Relaxed structures: Immm CsS(011) on Pnnm RuP2(001)

2 cells of CsS(011) on 2 of RuP2(001), with [100] along [100]; the film is strained by +2.3% and −0.5% in the plane and −0.2% along its normal. The learned potential PET-MAD placed the film on the substrate, for up to three pairs of terminations. DFT then relaxed up to 6 Å on each side of the interface, with the rest of the substrate held and the rest of the film rigid, and the same atoms of each slab alone.

The interface (16 Cs, 64 P, 32 Ru and 16 S atoms), relaxed in r2SCAN+rVV10:
128
Lattice="5.1046 0 0 0 11.7828 0 0 0 56" pbc="T T F"
P 3.329 0.757 6.604
Ru 2.552 2.946 6.618
P 1.774 5.131 6.597
P 3.329 6.649 6.604
Ru 2.552 8.837 6.618
P 1.774 11.023 6.597
P 0.832 2.203 7.883
P 4.277 3.684 7.881
Ru 0.004 5.889 7.944
P 0.832 8.095 7.883
P 4.277 9.575 7.881
Ru 0.004 11.78 7.944
P 3.375 0.748 9.348
P 1.733 5.144 9.347
P 3.375 6.64 9.348
P 1.733 11.035 9.347
Ru 2.553 2.946 9.366
Ru 2.553 8.838 9.366
Ru 0.003 0 10.773
P 0.828 2.209 10.785
P 4.277 3.681 10.784
Ru 0.003 5.892 10.773
P 0.828 8.101 10.785
P 4.277 9.573 10.784
P 3.38 0.744 12.219
Ru 2.552 2.946 12.219
P 1.724 5.147 12.219
P 3.38 6.636 12.219
Ru 2.552 8.837 12.219
P 1.724 11.039 12.219
Ru 0 0 13.663
P 0.828 2.201 13.663
P 4.277 3.69 13.663
Ru 0 5.891 13.663
P 0.828 8.093 13.663
P 4.277 9.581 13.663
P 3.38 0.744 15.108
Ru 2.552 2.946 15.108
P 1.724 5.147 15.108
P 3.38 6.636 15.108
Ru 2.552 8.837 15.108
P 1.724 11.039 15.108
Ru 0 0 16.552
P 0.828 2.201 16.552
P 4.277 3.69 16.552
Ru 0 5.891 16.552
P 0.828 8.093 16.552
P 4.277 9.581 16.552
P 3.38 0.744 17.997
Ru 2.552 2.946 17.997
P 1.724 5.147 17.997
P 3.38 6.636 17.997
Ru 2.552 8.837 17.997
P 1.724 11.039 17.997
Ru 0 0 19.441
P 0.828 2.201 19.441
P 4.277 3.69 19.441
Ru 0 5.891 19.441
P 0.828 8.093 19.441
P 4.277 9.581 19.441
P 3.38 0.744 20.885
Ru 2.552 2.946 20.885
P 1.724 5.147 20.885
P 3.38 6.636 20.885
Ru 2.552 8.837 20.885
P 1.724 11.039 20.885
Ru 0 0 22.33
P 0.828 2.201 22.33
P 4.277 3.69 22.33
Ru 0 5.891 22.33
P 0.828 8.093 22.33
P 4.277 9.581 22.33
P 3.387 0.745 23.781
Ru 2.554 2.945 23.779
P 1.72 5.146 23.778
P 3.382 6.636 23.775
Ru 2.549 8.838 23.777
P 1.722 11.04 23.78
Ru 0.003 0.006 25.212
P 0.839 2.202 25.215
P 4.27 3.69 25.212
Ru 5.103 5.893 25.203
P 0.825 8.095 25.198
P 4.26 9.589 25.215
P 3.441 0.743 26.745
Ru 2.548 2.952 26.665
P 1.694 5.151 26.718
P 3.415 6.637 26.723
Ru 2.537 8.84 26.652
P 1.71 11.045 26.72
P 0.705 8.106 27.931
P 0.771 2.217 28.043
P 4.343 3.672 27.98
P 4.306 9.573 28.03
Ru 0.01 5.878 28.097
Ru 0.064 11.758 28.122
Cs 3.066 1.685 30.313
S 5.043 5.255 30.335
Cs 2.679 7.627 30.34
S 0.319 11.098 30.344
S 0.582 0.591 32.141
S 0.083 6.54 32.167
Cs 2.488 4.314 32.698
Cs 3.211 10.181 32.776
Cs 1.618 0.82 35.504
Cs 4.17 6.711 35.504
S 1.619 4.345 36.074
S 4.171 10.236 36.074
S 1.62 5.801 37.611
S 4.172 11.692 37.611
Cs 4.172 3.432 38.178
Cs 1.62 9.323 38.178
Cs 1.618 5.592 41.145
Cs 4.17 11.483 41.145
S 4.171 3.225 41.715
S 1.619 9.117 41.715
S 4.172 4.682 43.251
S 1.62 10.573 43.251
Cs 1.62 2.312 43.819
Cs 4.172 8.204 43.819
Cs 4.16 4.484 46.793
Cs 1.608 10.375 46.793
S 1.609 2.146 47.304
S 4.161 8.037 47.304
S 1.609 3.506 48.931
S 4.162 9.397 48.931
Cs 4.165 1.224 49.442
Cs 1.613 7.115 49.442

The strained slab of Immm CsS(011) alone (16 Cs and 16 S atoms), relaxed in r2SCAN+rVV10:
32
Lattice="5.1046 0 0 0 11.7828 0 0 0 33.6" pbc="T T F"
Cs 4.181 1.967 7.05
Cs 1.629 7.859 7.05
S 4.181 5.579 7.511
S 1.629 11.47 7.511
S 1.629 1.028 9.152
S 4.181 6.92 9.152
Cs 1.63 4.591 9.673
Cs 4.182 10.483 9.673
Cs 1.63 0.876 12.637
Cs 4.182 6.768 12.637
S 1.63 4.401 13.207
S 4.183 10.293 13.207
S 1.632 5.857 14.744
S 4.184 11.749 14.744
Cs 4.184 3.488 15.312
Cs 1.632 9.38 15.312
Cs 1.63 5.648 18.278
Cs 4.182 11.54 18.278
S 4.183 3.282 18.848
S 1.63 9.173 18.848
S 4.184 4.738 20.384
S 1.632 10.63 20.384
Cs 1.632 2.369 20.952
Cs 4.184 8.26 20.952
Cs 4.171 4.54 23.926
Cs 1.619 10.432 23.926
S 1.62 2.202 24.438
S 4.173 8.094 24.438
S 1.621 3.562 26.064
S 4.173 9.454 26.064
Cs 4.177 1.28 26.575
Cs 1.625 7.172 26.575
